Relaxed structures: In0.0625Ga0.9375As/In0.3125Ga0.6875As0.9375P0.0625 on In0.4375Ga0.5625P(001)

Each layer is strained to the substrate's lattice, and an alloy is one quasirandom cell.

Bulk In0.3125Ga0.6875As0.9375P0.0625, strained in its (001) plane (15 As, 11 Ga, 5 In and 1 P atoms), relaxed in r2SCAN+rVV10:
32
Lattice="7.9649 0 0 0 7.9649 0 0 0 11.8272" pbc="T T T"
In 3.996 0.045 0.741
In 3.995 3.946 0.736
Ga 7.958 3.945 0.749
In 7.951 0.027 0.753
As 1.907 3.882 2.243
As 1.998 0.095 2.342
As 6.054 3.99 2.323
As 5.965 7.949 2.422
Ga 1.978 2.013 3.77
Ga 5.985 2.008 3.777
In 2.022 5.947 3.804
Ga 5.947 5.951 3.831
As 0.014 1.997 5.2
As 3.967 2.011 5.183
P 4.07 5.961 5.289
As 7.883 5.971 5.305
Ga 0.004 0.032 6.649
Ga 3.983 3.999 6.618
Ga 3.982 7.954 6.615
Ga 0.004 3.953 6.654
As 5.979 0.094 8.026
As 5.969 3.893 8.009
As 1.997 3.991 8.071
As 1.983 7.956 8.089
Ga 1.978 2.005 9.512
Ga 5.985 2.007 9.507
Ga 1.966 5.959 9.536
In 5.998 5.963 9.538
As 3.996 1.993 10.876
As 7.947 2.074 10.972
As 3.886 5.98 10.996
As 0.091 5.879 11.098

A superlattice of the two layers (46 As, 37 Ga, 11 In and 2 P atoms), relaxed in r2SCAN:
96
Lattice="7.9649 0 0 0 7.9649 0 0 0 34.902" pbc="T T T"
Ga 4.014 4.015 0.748
Ga 4.018 7.939 0.702
In 7.954 0.021 0.771
Ga 7.947 3.969 0.793
As 2.009 3.99 2.164
As 5.968 3.971 2.214
As 2.11 7.957 2.221
As 5.874 0.009 2.27
Ga 2.028 2.002 3.599
Ga 5.949 2.002 3.647
Ga 2.015 5.962 3.613
Ga 5.962 5.962 3.63
As 0.016 1.988 5.009
As 0.009 5.976 5.019
As 3.983 5.963 5.047
As 3.976 2.001 5.058
Ga 0.007 0.002 6.44
Ga 0.007 3.979 6.437
Ga 3.981 3.984 6.446
Ga 3.981 7.962 6.45
As 2.008 3.982 7.846
As 5.962 3.981 7.841
As 1.993 -0.001 7.864
As 5.975 0.001 7.859
Ga 2.013 2.001 9.264
Ga 5.953 2.001 9.264
Ga 2.012 5.963 9.261
Ga 5.953 5.963 9.261
As 0.002 2.075 10.618
As 0.002 5.887 10.613
As 3.981 1.977 10.722
As 3.98 5.986 10.717
Ga 0.003 3.984 12.103
Ga 3.977 3.983 12.119
In 0.005 7.961 12.127
Ga 3.977 7.962 12.177
As 1.982 3.981 13.538
As 5.979 3.989 13.516
As 2.055 7.963 13.678
As 5.907 7.957 13.655
Ga 1.979 2.033 15.022
Ga 5.978 2.034 14.973
Ga 1.984 5.928 15.02
Ga 5.973 5.929 15.002
As 4.003 2.026 16.355
As 7.933 2.081 16.435
As 3.987 5.942 16.385
As 7.951 5.875 16.445
In 4.019 0.016 17.959
In 4.01 3.968 18.024
Ga 7.923 3.974 17.983
In 7.925 7.962 17.98
As 1.998 0.076 19.535
As 1.885 3.907 19.461
As 6.061 3.995 19.593
As 5.961 7.944 19.666
Ga 1.971 2.008 20.957
Ga 5.983 2.002 21.012
In 2.017 5.954 21.032
Ga 5.946 5.955 21.077
As 0.022 1.992 22.409
As 3.952 2.009 22.389
P 4.062 5.961 22.513
As 7.884 5.973 22.532
Ga 3.976 3.994 23.828
Ga 3.975 7.956 23.822
Ga 0.005 0.036 23.857
Ga 0.006 3.948 23.862
As 5.978 0.095 25.22
As 5.967 3.891 25.211
As 1.993 3.988 25.278
As 1.978 7.957 25.289
Ga 1.973 1.999 26.706
Ga 5.985 2.001 26.699
Ga 1.96 5.963 26.726
In 5.999 5.968 26.732
As 3.992 1.976 28.053
As 7.946 2.068 28.162
As 3.881 6 28.177
As 0.093 5.886 28.29
In 3.988 3.946 29.699
In 7.957 0.03 29.779
In 3.988 0.05 29.768
Ga 7.962 3.943 29.75
As 1.926 3.875 31.222
As 6.034 3.991 31.279
As 1.997 0.11 31.381
As 5.966 7.952 31.435
Ga 1.997 2.046 32.794
Ga 5.972 2.036 32.751
In 2.044 5.927 32.788
Ga 5.93 5.926 32.801
As 3.998 2.024 34.211
As 7.957 2.097 34.158
As 7.876 5.873 34.228
P 4.082 5.951 34.284
